Relaxed structures from a DFT study of these cases:
- (2,4-dimethylpentadienyl)(ethylcyclopentadienyl)ruthenium adsorbed on a full inhibitor layer of acetic acid (bound by AcOH + OH* → C2H3O2* + H2O; 0.7 per nm²) on methylated amorphous SiO2 (a model of SiOCH), with 2.8 Si-CH3 and 1.4 OH per nm²
- the reaction O-H* + Ru(EtCp)(dmpd) → O-Ru(EtCp)* + Hdmpd (Ru(EtCp)(dmpd) = (2,4-dimethylpentadienyl)(ethylcyclopentadienyl)ruthenium) at a full inhibitor layer of acetic acid (bound by AcOH + OH* → C2H3O2* + H2O; 0.7 per nm²) on methylated amorphous SiO2 (a model of SiOCH), with 2.8 Si-CH3 and 1.4 OH per nm²
- the reaction [C2H3O2]* + Ru(EtCp)(dmpd) → dmpd* + [C2H3O2]Ru(EtCp) (Ru(EtCp)(dmpd) = (2,4-dimethylpentadienyl)(ethylcyclopentadienyl)ruthenium) at a full inhibitor layer of acetic acid (bound by AcOH + OH* → C2H3O2* + H2O; 0.7 per nm²) on methylated amorphous SiO2 (a model of SiOCH), with 2.8 Si-CH3 and 1.4 OH per nm²

They can include metastable forms and reference structures, such as a clean host or a free molecule. Learned potentials proposed many of the starting structures, and made any amorphous part.

A slab (C20H42O57RuSi29), relaxed in r2SCAN+rVV10 with the first 34 atoms held:
149
Lattice="12.0481 0 0 -0.1842 12.0409 0 0 0 30" pbc="T T F"
H 6.495 8.504 6
H 1.397 2.37 6.221
H 5.891 4.253 6.189
H 11.44 11.547 6.236
O 0.269 11.591 6.618
O 0.771 2.226 6.933
O 8.161 3.645 7.092
H 10.633 4.226 7.212
Si 6.606 3.958 7.436
Si 6.571 8.685 7.449
Si 0.771 0.764 7.654
O 7.192 10.182 7.744
H 2.94 4.14 7.884
Si 9.444 3.98 8.027
O 5.941 2.668 8.148
O 7.549 7.546 8.092
O 5.076 8.57 8.086
O 2.237 0.405 8.21
O 6.488 5.182 8.481
O 9.145 0.083 8.704
O 11.695 0.874 8.784
O 9.067 5.368 8.81
O 3.884 10.753 8.875
O 9.703 2.679 8.951
Si 7.654 6.183 8.968
Si 7.948 10.878 9.001
Si 3.326 0.06 9.346
Si 10.2 1.178 9.301
Si 4.285 9.267 9.312
O 8.806 9.659 9.647
O 2.968 8.441 9.835
O 6.863 11.426 10.101
O 5.329 9.28 10.562
O 2.308 11.819 10.685
Si 3.016 4.297 9.331
O 3.016 5.892 9.463
O 4.475 1.162 9.66
Si 5.366 2.513 9.667
O 4.384 3.744 9.991
O 1.803 3.597 10.153
O 7.306 6.462 10.515
Si 2.853 7.022 10.576
O 6.54 2.626 10.802
O 10.323 1.089 10.905
Si 9.199 9.482 11.215
O 1.408 6.786 11.28
O 11.732 3.258 11.55
O 10.671 10.033 11.499
O 4.138 7.029 11.578
Si 1.306 3.308 11.67
O 9.021 7.966 11.716
Si 7.086 11.465 11.715
Si 10.47 2.334 11.926
O 9.041 3.152 11.877
Si 4.974 8.396 11.92
Si 7.575 2.41 12.032
Si 7.679 7.087 11.951
Si 2.003 0.287 12.136
O 7.933 0.845 12.062
O 8.167 10.347 12.098
O 1.97 1.924 12.219
O 0.306 11.832 12.302
O 6.415 7.96 12.517
O 1.691 4.571 12.644
Si 1.156 6.115 12.741
O 5.859 11.273 12.749
Si 11.44 10.615 12.794
O 3.992 9.234 12.885
O 8.015 5.954 13.025
O 2.757 11.591 13.225
O 11.694 6.119 13.34
O 0.273 9.361 13.296
O 10.76 1.817 13.422
O 7.056 2.76 13.529
H 9.206 3.882 13.722
O 1.925 7.165 13.731
O 10.397 11.243 13.898
Si 3.35 10.275 13.957
Si 1.134 8.474 14.343
Si 5.949 11.255 14.414
Si 10.272 0.695 14.471
O 9.166 4.26 14.612
Si 8.501 5.756 14.569
H 8.254 10.345 14.674
O 8.738 1.002 14.818
H 7.001 9.117 14.799
O 6.194 0.739 14.934
Si 7.346 1.874 14.903
Si 11.305 6.461 14.924
O 2.275 9.475 14.884
O 9.717 6.784 14.96
O 4.52 10.713 14.96
C 7.26 10.144 15.064
O 1.03 0.248 15.263
H 6.219 5.477 15.428
O 0.062 7.835 15.375
C 7.104 6.047 15.715
H 6.83 7.103 15.688
H 11.364 4.156 15.757
O 11.049 0.951 15.914
H 0.888 4.962 15.943
C 11.854 5.092 16.027
H 2.815 6.434 16.044
C 0.33 0.768 16.096
H 7.285 10.22 16.154
C 7.224 2.783 16.491
H 6.33 3.405 16.531
H 4.125 8.709 16.555
H 8.096 3.398 16.696
H 7.348 5.804 16.749
C 3.579 6.561 16.797
H 11.636 5.321 17.073
C 4.275 7.772 17.068
H 7.135 2.026 17.275
C 0.798 1.306 17.408
H 0.748 2.398 17.37
H 1.38 9.754 17.437
H 1.82 0.992 17.595
H 3.724 4.526 17.717
C 4.048 5.555 17.688
H 5.414 10.284 17.718
H 0.558 7.558 17.759
H 7.109 8.421 18.041
C 5.191 7.535 18.14
H 0.135 0.984 18.21
C 5.044 6.164 18.526
C 1.504 9.931 18.506
H 2.383 10.564 18.648
C 0.993 7.448 18.747
C 6.21 8.495 18.668
C 5.74 9.945 18.704
Ru 3.135 7.136 18.896
H 0.624 10.483 18.853
H 6.539 10.607 19.041
H 5.616 5.664 19.296
C 1.617 8.629 19.252
H 0.437 6.786 19.397
H 4.892 10.051 19.382
H 6.516 8.175 19.669
C 2.476 8.583 20.391
H 2.979 9.511 20.649
H 1.409 5.901 20.671
C 2.47 6.112 20.672
H 3.07 5.278 21.029
C 2.973 7.403 21.022
H 4.742 8.436 21.727
H 4.795 6.671 21.887
C 4.148 7.547 21.951
H 3.804 7.622 22.988

A slab (C20H42O57RuSi29), relaxed in r2SCAN+rVV10 with the first 34 atoms held:
149
Lattice="12.0481 0 0 -0.1842 12.0409 0 0 0 30" pbc="T T F"
H 6.495 8.504 6
H 1.397 2.37 6.221
H 5.891 4.253 6.189
H 11.44 11.547 6.236
O 0.269 11.591 6.618
O 0.771 2.226 6.933
O 8.161 3.645 7.092
H 10.633 4.226 7.212
Si 6.606 3.958 7.436
Si 6.571 8.685 7.449
Si 0.771 0.764 7.654
O 7.192 10.182 7.744
H 2.94 4.14 7.884
Si 9.444 3.98 8.027
O 5.941 2.668 8.148
O 7.549 7.546 8.092
O 5.076 8.57 8.086
O 2.237 0.405 8.21
O 6.488 5.182 8.481
O 9.145 0.083 8.704
O 11.695 0.874 8.784
O 9.067 5.368 8.81
O 3.884 10.753 8.875
O 9.703 2.679 8.951
Si 7.654 6.183 8.968
Si 7.948 10.878 9.001
Si 3.326 0.06 9.346
Si 10.2 1.178 9.301
Si 4.285 9.267 9.312
O 8.806 9.659 9.647
O 2.968 8.441 9.835
O 6.863 11.426 10.101
O 5.329 9.28 10.562
O 2.308 11.819 10.685
Si 3.016 4.297 9.331
O 3.011 5.892 9.467
O 4.475 1.163 9.661
Si 5.366 2.514 9.668
O 4.385 3.745 9.991
O 1.803 3.594 10.152
O 7.305 6.462 10.515
Si 2.851 7.023 10.578
O 6.541 2.627 10.804
O 10.324 1.089 10.905
Si 9.201 9.481 11.215
O 1.408 6.79 11.287
O 10.673 10.032 11.496
O 11.733 3.258 11.553
O 4.138 7.029 11.579
Si 1.308 3.308 11.67
O 9.023 7.965 11.716
Si 7.087 11.465 11.716
Si 10.472 2.333 11.928
O 9.043 3.152 11.88
Si 4.973 8.397 11.92
Si 7.577 2.41 12.033
Si 7.678 7.088 11.95
Si 2.004 0.288 12.136
O 7.934 0.844 12.061
O 8.168 10.347 12.098
O 1.972 1.924 12.22
O 0.307 11.832 12.303
O 6.414 7.962 12.517
O 1.695 4.571 12.644
Si 1.159 6.115 12.746
O 5.86 11.273 12.749
Si 11.444 10.612 12.792
O 3.991 9.234 12.885
O 8.011 5.953 13.024
O 2.759 11.592 13.225
O 11.698 6.113 13.349
O 0.281 9.358 13.288
O 10.764 1.812 13.423
O 7.058 2.758 13.531
H 9.211 3.887 13.718
O 1.928 7.162 13.739
O 10.398 11.236 13.896
Si 3.351 10.276 13.958
Si 1.136 8.475 14.343
Si 5.952 11.254 14.415
Si 10.276 0.689 14.471
O 9.173 4.263 14.607
Si 8.503 5.758 14.568
H 8.256 10.342 14.677
O 8.742 0.997 14.818
H 7.002 9.113 14.784
O 6.198 0.737 14.937
Si 7.351 1.872 14.905
Si 11.303 6.467 14.929
O 2.276 9.475 14.885
O 9.714 6.793 14.954
O 4.521 10.714 14.961
C 7.26 10.138 15.061
O 1.026 0.199 15.275
H 6.224 5.476 15.443
O 0.058 7.844 15.373
C 7.112 6.045 15.722
H 6.839 7.102 15.702
H 11.391 4.161 15.754
O 11.054 0.94 15.913
H 0.878 5.017 16.039
H 2.872 6.41 16.023
C 0.331 0.731 16.103
C 11.836 5.11 16.053
H 7.281 10.202 16.152
C 7.237 2.782 16.492
H 6.347 3.411 16.534
H 4.124 8.714 16.544
H 8.113 3.391 16.695
H 7.367 5.798 16.753
C 3.625 6.555 16.783
H 11.547 5.328 17.084
C 4.292 7.78 17.059
H 7.143 2.026 17.277
C 0.798 1.257 17.42
H 0.743 2.349 17.398
H 1.42 9.785 17.464
H 1.821 0.943 17.604
H 3.806 4.525 17.707
C 4.108 5.562 17.68
H 0.588 7.577 17.726
H 5.388 10.318 17.699
C 5.204 7.566 18.14
H 7.107 8.486 18.058
H 0.138 0.92 18.219
C 5.085 6.19 18.525
C 1.526 9.933 18.54
C 1.011 7.445 18.716
C 6.198 8.548 18.673
C 5.701 9.989 18.692
H 2.398 10.567 18.714
Ru 3.154 7.125 18.884
H 0.637 10.472 18.888
H 6.481 10.668 19.042
H 5.663 5.702 19.298
H 0.448 6.768 19.345
C 1.632 8.612 19.255
H 4.838 10.083 19.353
H 6.497 8.241 19.68
C 2.475 8.541 20.406
H 1.406 5.853 20.614
C 2.466 6.063 20.631
H 2.977 9.463 20.691
H 3.063 5.22 20.975
C 2.965 7.347 21.016
H 4.726 8.36 21.767
H 4.771 6.593 21.897
C 4.126 7.47 21.966
H 3.765 7.527 22.998

A slab (C20H42O57RuSi29), relaxed in r2SCAN+rVV10 with the first 34 atoms held:
149
Lattice="12.0481 0 0 -0.1842 12.0409 0 0 0 30" pbc="T T F"
H 6.495 8.504 6
H 1.397 2.37 6.221
H 5.891 4.253 6.189
H 11.44 11.547 6.235
O 0.269 11.591 6.618
O 0.771 2.226 6.933
O 8.161 3.645 7.092
H 10.633 4.226 7.212
Si 6.606 3.958 7.436
Si 6.571 8.685 7.449
Si 0.771 0.764 7.654
O 7.192 10.182 7.744
H 2.94 4.14 7.884
Si 9.444 3.98 8.027
O 5.941 2.668 8.148
O 7.549 7.546 8.092
O 5.076 8.57 8.086
O 2.237 0.405 8.21
O 6.488 5.182 8.481
O 9.145 0.083 8.704
O 11.695 0.874 8.784
O 9.067 5.368 8.81
O 3.884 10.753 8.875
O 9.703 2.679 8.951
Si 7.654 6.183 8.968
Si 7.948 10.878 9.001
Si 3.326 0.06 9.346
Si 10.2 1.178 9.301
Si 4.285 9.267 9.312
O 8.806 9.659 9.647
O 2.968 8.441 9.835
O 6.863 11.426 10.101
O 5.329 9.28 10.562
O 2.308 11.819 10.685
Si 3.036 4.285 9.321
O 3.077 5.883 9.443
O 4.478 1.158 9.662
Si 5.369 2.509 9.659
O 4.393 3.736 9.999
O 1.826 3.555 10.119
Si 2.865 7.011 10.545
O 7.323 6.359 10.553
O 6.561 2.648 10.754
O 10.368 1.104 10.903
O 1.394 6.738 11.176
Si 9.161 9.461 11.217
O 11.773 3.28 11.543
O 10.645 9.962 11.537
Si 1.342 3.278 11.642
O 4.111 7.05 11.596
O 8.99 7.931 11.639
O 9.084 3.207 11.732
Si 7.092 11.515 11.724
Si 10.484 2.384 11.893
Si 7.644 2.469 11.939
Si 4.99 8.396 11.925
O 7.978 0.893 11.985
Si 7.692 7.02 11.987
Si 1.958 0.246 12.126
O 8.129 10.346 12.101
O 1.952 1.881 12.221
O 0.268 11.772 12.271
O 6.418 7.923 12.499
O 1.791 4.547 12.579
Si 1.178 6.064 12.634
Si 11.409 10.573 12.815
O 5.878 11.429 12.806
O 4.091 9.242 12.969
O 11.72 5.99 13.227
O 8.065 6.06 13.225
O 2.652 11.493 13.217
O 10.734 1.867 13.407
O 7.139 2.866 13.426
O 0.201 9.337 13.431
O 1.913 7.152 13.604
O 10.379 11.251 13.888
H 10.071 8.282 13.964
H 8.479 9.002 14.019
Si 3.317 10.244 13.993
H 5.768 4.818 14.276
Si 10.227 0.707 14.398
H 4.302 7.073 14.433
Si 1.1 8.358 14.356
C 9.149 8.334 14.542
Si 5.834 11.507 14.473
O 8.663 0.934 14.649
Si 7.415 1.993 14.79
Si 8.517 6.607 14.751
Si 11.49 6.05 14.871
O 2.279 9.349 14.9
O 6.111 1.026 14.954
C 5.034 5.042 15.038
H 8.094 10.667 15.04
O 4.402 10.914 14.973
C 4.309 6.264 15.142
O 9.928 5.825 15.168
H 6.841 9.435 15.233
O 0.952 0.411 15.255
H -0.045 3.724 15.329
O 0.092 7.529 15.347
C 7.073 10.493 15.348
H 1.422 4.697 15.522
H 9.391 8.774 15.512
C 0.346 4.675 15.702
O 10.916 0.94 15.897
O 7.434 6.353 15.858
C 0.182 0.73 16.127
H 8.883 3.369 16.083
C 4.719 4.212 16.138
C 7.846 3.043 16.219
H 5.084 3.212 16.305
C 3.545 6.189 16.347
H 7.253 3.943 16.362
H 6.987 10.738 16.41
H 2.851 6.939 16.7
H 0.167 4.718 16.779
Ru 5.62 6.187 16.879
H 5.324 9.012 16.873
C 3.807 4.923 16.981
H 7.807 2.431 17.123
H 6.974 8.369 17.318
C 5.905 8.257 17.392
C 0.545 0.949 17.561
H 1.575 0.654 17.732
H 8.832 6.431 17.678
H 0.416 2.007 17.801
H 3.509 2.267 17.812
H 2.023 4.277 17.881
H 11.916 0.388 18.206
C 3.077 4.361 18.164
H 3.406 8.681 18.154
C 5.248 7.615 18.47
C 3.576 2.997 18.62
C 8.316 6.668 18.611
H 8.144 4.028 18.688
C 7.047 5.872 18.74
H 8.166 7.743 18.665
H 4.617 3.037 18.943
C 3.902 8.096 18.93
H 3.098 5.07 18.997
C 5.787 6.419 19.039
H 6.448 3.82 19.129
C 7.313 4.473 19.232
H 3.244 7.283 19.241
H 8.975 6.387 19.441
H 2.98 2.629 19.456
H 5.096 5.829 19.64
H 4.042 8.753 19.794
H 7.6 4.502 20.292

A slab (C13H30O57RuSi29), relaxed in r2SCAN+rVV10 with the first 34 atoms held:
130
Lattice="12.0481 0 0 -0.1842 12.0409 0 0 0 30" pbc="T T F"
H 6.495 8.504 6
H 1.397 2.37 6.221
H 5.891 4.253 6.189
H 11.44 11.547 6.235
O 0.269 11.591 6.618
O 0.771 2.226 6.933
O 8.161 3.645 7.092
H 10.633 4.226 7.212
Si 6.606 3.958 7.436
Si 6.571 8.685 7.449
Si 0.771 0.764 7.654
O 7.192 10.182 7.744
H 2.94 4.14 7.884
Si 9.444 3.98 8.027
O 5.941 2.668 8.148
O 7.549 7.546 8.092
O 5.076 8.57 8.086
O 2.237 0.405 8.21
O 6.488 5.182 8.481
O 9.145 0.083 8.704
O 11.695 0.874 8.784
O 9.067 5.368 8.81
O 3.884 10.753 8.875
O 9.703 2.679 8.951
Si 7.654 6.183 8.968
Si 7.948 10.878 9.001
Si 3.326 0.06 9.346
Si 10.2 1.178 9.301
Si 4.285 9.267 9.312
O 8.806 9.659 9.647
O 2.968 8.441 9.835
O 6.863 11.426 10.101
O 5.329 9.28 10.562
O 2.308 11.819 10.685
Si 3.03 4.281 9.318
O 3.073 5.878 9.434
O 4.478 1.158 9.662
Si 5.366 2.51 9.659
O 4.386 3.735 10.004
O 1.817 3.543 10.102
O 7.322 6.389 10.538
Si 2.867 7.008 10.536
O 6.549 2.65 10.766
O 10.345 1.096 10.906
O 1.391 6.745 11.156
Si 9.176 9.476 11.216
O 11.768 3.257 11.537
O 10.651 10.006 11.53
Si 1.338 3.274 11.629
O 4.122 7.035 11.578
O 9.071 3.201 11.715
O 9.01 7.951 11.659
Si 7.087 11.5 11.73
Si 10.469 2.381 11.894
Si 4.993 8.385 11.923
O 7.924 0.896 12.04
Si 7.631 2.481 11.953
Si 7.711 7.029 11.969
Si 1.961 0.25 12.129
O 8.147 10.354 12.103
O 1.967 1.888 12.216
O 0.265 11.799 12.307
O 1.788 4.556 12.544
O 6.424 7.906 12.498
Si 1.174 6.073 12.613
Si 11.373 10.616 12.837
O 5.89 11.33 12.818
H 4.622 4.701 13.017
O 4.07 9.219 12.955
O 8.128 5.996 13.123
O 11.722 5.969 13.205
O 2.667 11.5 13.212
O 10.692 1.891 13.418
O 7.147 2.927 13.438
O 0.122 9.364 13.473
O 1.885 7.178 13.581
O 10.307 11.302 13.878
Si 3.302 10.226 13.981
C 4.369 4.739 14.068
H 9.882 8.351 14.208
H 8.193 8.822 14.198
Si 10.17 0.754 14.428
Si 1.059 8.37 14.35
H 4.458 6.942 14.531
Si 5.824 11.462 14.478
H 4.063 2.579 14.58
O 8.625 1.059 14.743
Si 8.526 6.405 14.693
C 8.924 8.207 14.71
O 6.044 1.008 14.847
Si 7.298 2.035 14.803
C 4.075 3.609 14.899
C 4.31 5.929 14.869
Si 11.526 6.019 14.854
O 2.241 9.361 14.876
O 4.394 10.868 14.968
O 9.972 5.727 15.118
H 8.076 10.644 15.219
O 0.917 0.364 15.287
O 0.055 7.524 15.325
H 0.13 3.724 15.353
H 1.526 4.802 15.51
C 7.039 10.569 15.521
Ru 5.813 4.686 15.577
H 6.766 9.519 15.612
C 0.456 4.709 15.699
O 7.421 5.858 15.681
H 9.035 8.571 15.732
O 10.887 0.934 15.917
C 0.137 0.649 16.162
C 3.868 4.073 16.229
C 4.02 5.511 16.213
C 7.503 2.999 16.369
H 8.351 3.684 16.353
H 3.45 1.285 16.525
H 6.938 11.018 16.515
H 0.294 4.765 16.779
H 6.614 3.493 16.861
H 7.707 2.22 17.113
H 3.928 6.157 17.075
H 5.01 1.706 17.214
C 3.933 1.8 17.357
C 3.515 3.263 17.433
C 0.463 0.742 17.618
H 2.426 3.324 17.568
H 1.458 0.35 17.8
H 0.42 1.79 17.921
H 11.766 0.206 18.204
H 3.668 1.277 18.277
H 3.953 3.739 18.317

A slab (C6H22O57Si29), relaxed in r2SCAN+rVV10 with the first 34 atoms held:
114
Lattice="12.0481 0 0 -0.1842 12.0409 0 0 0 25" pbc="T T F"
H 6.495 8.504 6
H 1.397 2.37 6.221
H 5.891 4.253 6.189
H 11.44 11.547 6.235
O 0.269 11.591 6.618
O 0.771 2.226 6.933
O 8.161 3.645 7.092
H 10.633 4.226 7.212
Si 6.606 3.958 7.436
Si 6.571 8.685 7.449
Si 0.771 0.764 7.654
O 7.192 10.182 7.744
H 2.94 4.14 7.884
Si 9.444 3.98 8.027
O 5.941 2.668 8.148
O 7.549 7.546 8.092
O 5.076 8.57 8.086
O 2.237 0.405 8.21
O 6.488 5.182 8.481
O 9.145 0.083 8.704
O 11.695 0.874 8.784
O 9.067 5.368 8.81
O 3.884 10.753 8.875
O 9.703 2.679 8.951
Si 7.654 6.183 8.968
Si 7.948 10.878 9.001
Si 3.326 0.06 9.347
Si 10.2 1.178 9.301
Si 4.285 9.267 9.312
O 8.806 9.659 9.647
O 2.968 8.441 9.835
O 6.863 11.426 10.101
O 5.329 9.28 10.562
O 2.308 11.819 10.685
Si 3.013 4.296 9.331
O 3.004 5.891 9.468
O 4.475 1.164 9.66
Si 5.365 2.515 9.667
O 4.384 3.747 9.989
O 1.803 3.592 10.153
O 7.305 6.457 10.517
Si 2.848 7.023 10.579
O 6.54 2.63 10.803
O 10.323 1.09 10.905
Si 9.198 9.48 11.215
O 1.407 6.794 11.292
O 11.731 3.261 11.549
O 10.674 10.02 11.498
O 4.138 7.028 11.577
Si 1.306 3.307 11.67
O 9.016 7.965 11.717
Si 7.088 11.467 11.714
Si 10.471 2.336 11.926
O 9.042 3.155 11.879
Si 4.969 8.398 11.919
Si 7.576 2.412 12.03
Si 7.673 7.087 11.951
Si 2.002 0.285 12.137
O 7.933 0.847 12.06
O 8.171 10.351 12.098
O 1.966 1.921 12.219
O 0.306 11.822 12.29
O 6.41 7.959 12.516
O 1.69 4.572 12.644
O 5.858 11.273 12.743
Si 1.158 6.117 12.752
Si 11.446 10.605 12.79
O 3.988 9.231 12.887
O 8.004 5.96 13.034
O 2.755 11.585 13.223
O 0.275 9.354 13.303
O 10.763 1.818 13.423
O 11.695 6.119 13.354
O 7.059 2.762 13.529
H 9.207 3.886 13.729
O 1.927 7.162 13.746
O 10.406 11.238 13.895
Si 3.349 10.272 13.962
Si 1.137 8.472 14.357
Si 5.948 11.252 14.408
Si 10.279 0.691 14.465
O 9.164 4.266 14.617
Si 8.501 5.762 14.573
H 7.028 9.12 14.717
H 8.262 10.372 14.711
O 8.745 1 14.811
O 6.2 0.736 14.927
Si 7.352 1.868 14.897
Si 11.303 6.471 14.933
O 2.272 9.48 14.892
O 9.711 6.792 14.964
C 7.257 10.135 15.049
O 4.522 10.715 14.956
O 1.042 0.366 15.19
H 6.225 5.463 15.427
O 0.06 7.84 15.389
H 11.408 4.156 15.749
C 7.099 6.042 15.727
H 6.825 7.099 15.705
O 11.044 0.915 15.922
H 0.88 5.03 16.04
C 0.327 0.739 16.086
C 11.838 5.109 16.053
H 7.235 10.15 16.141
C 7.234 2.766 16.492
H 6.321 3.357 16.553
H 8.091 3.405 16.687
H 7.352 5.787 16.757
H 11.535 5.318 17.082
H 7.182 2.002 17.271
C 0.776 1.068 17.472
H 1.835 0.853 17.578
H 0.586 2.126 17.665
H 0.191 0.5 18.196

A slab (C20H42O57RuSi29), relaxed in r2SCAN+rVV10 with the first 34 atoms held:
149
Lattice="12.0481 0 0 -0.1842 12.0409 0 0 0 30" pbc="T T F"
H 6.495 8.504 6
H 1.397 2.37 6.221
H 5.891 4.253 6.189
H 11.44 11.547 6.235
O 0.269 11.591 6.618
O 0.771 2.226 6.933
O 8.161 3.645 7.092
H 10.633 4.226 7.212
Si 6.606 3.958 7.436
Si 6.571 8.685 7.449
Si 0.771 0.764 7.654
O 7.192 10.182 7.744
H 2.94 4.14 7.884
Si 9.444 3.98 8.027
O 5.941 2.668 8.148
O 7.549 7.546 8.092
O 5.076 8.57 8.086
O 2.237 0.405 8.21
O 6.488 5.182 8.481
O 9.145 0.083 8.704
O 11.695 0.874 8.784
O 9.067 5.368 8.81
O 3.884 10.753 8.875
O 9.703 2.679 8.951
Si 7.654 6.183 8.968
Si 7.948 10.878 9.001
Si 3.326 0.06 9.346
Si 10.2 1.178 9.301
Si 4.285 9.267 9.312
O 8.806 9.659 9.647
O 2.968 8.441 9.835
O 6.863 11.426 10.101
O 5.329 9.28 10.562
O 2.308 11.819 10.685
Si 3.002 4.302 9.328
O 3.033 5.898 9.463
O 4.481 1.156 9.659
Si 5.36 2.515 9.669
O 4.362 3.732 9.991
O 1.763 3.637 10.131
O 7.312 6.467 10.518
Si 2.854 7.024 10.575
O 6.525 2.637 10.816
O 10.321 1.089 10.904
Si 9.207 9.489 11.211
O 1.405 6.807 11.272
O 10.686 10.04 11.467
O 11.722 3.255 11.571
O 4.132 7.039 11.589
Si 1.298 3.323 11.658
O 9.024 7.977 11.725
Si 7.092 11.47 11.714
Si 10.46 2.328 11.938
O 9.034 3.16 11.871
Si 4.968 8.405 11.921
Si 7.573 2.416 12.036
Si 7.679 7.099 11.952
Si 2.014 0.314 12.129
O 7.928 0.852 12.055
O 1.994 1.936 12.128
O 8.178 10.357 12.097
O 0.322 11.851 12.346
O 6.41 7.969 12.518
O 1.694 4.589 12.617
Si 1.163 6.122 12.728
Si 11.446 10.615 12.771
O 5.867 11.277 12.754
O 3.989 9.257 12.882
O 8.011 5.974 13.04
O 2.752 11.626 13.248
O 11.698 6.146 13.327
O 0.286 9.357 13.265
O 10.71 1.805 13.432
O 7.078 2.745 13.551
H 9.216 3.878 13.732
O 1.941 7.168 13.723
O 10.407 11.218 13.879
Si 3.347 10.296 13.955
Si 1.146 8.475 14.315
Si 5.952 11.252 14.415
Si 10.311 0.67 14.522
O 9.186 4.274 14.614
Si 8.517 5.766 14.572
H 6.999 9.103 14.736
H 8.248 10.339 14.684
O 8.739 0.931 14.829
Si 7.381 1.84 14.909
O 2.062 2.444 14.903
Si 11.32 6.474 14.91
O 2.262 9.499 14.877
O 6.199 0.73 14.96
O 9.728 6.795 14.972
O 4.52 10.717 14.967
C 7.25 10.117 15.052
H 6.247 5.447 15.431
O 0.074 7.852 15.362
H 0.324 1.037 15.541
H 11.477 4.158 15.668
C 7.116 6.034 15.732
H 6.83 7.088 15.71
C 2.555 1.875 15.868
C 11.368 0.98 16
H 4.146 3.293 15.981
H 0.934 5.028 15.955
C 11.893 5.108 16
H 7.253 10.147 16.145
H 11.515 10.235 16.105
O 2.082 0.736 16.312
H 11.134 2 16.318
C 7.338 2.748 16.507
H 9.852 10.558 16.52
C 3.768 2.454 16.562
H 6.491 3.427 16.585
H 4.538 1.688 16.653
H 8.257 3.304 16.68
H 7.374 5.78 16.76
C 10.881 10.65 16.888
H 11.605 5.277 17.041
C 11.413 0.042 17.164
H 3.489 8.365 17.199
H 1.116 9.122 17.218
H 7.232 1.993 17.291
H 0.679 2.659 17.319
H 3.678 10.903 17.301
H 2.385 7.027 17.511
H 3.503 2.79 17.565
H 10.988 10.025 17.775
C 2.775 7.962 17.919
C 1.636 8.952 18.159
C 3.157 11.064 18.235
Ru 1.534 0.33 18.288
C 0.867 2.385 18.347
C 11.388 0.438 18.508
C 2.106 10.254 18.725
H 3.311 7.738 18.844
H 0.897 8.52 18.84
H 1.433 3.121 18.912
H 4.303 0.903 19.012
C 3.536 0.151 19.103
C 12.021 1.58 19.099
H 10.799 11.767 19.226
C 1.597 10.915 19.894
C 2.563 0.047 20.146
H 0.788 10.545 20.51
C 11.82 1.818 20.568
H 10.924 2.428 20.715
H 2.457 0.719 20.985
H 0.612 2.366 20.995
H 11.682 0.889 21.123
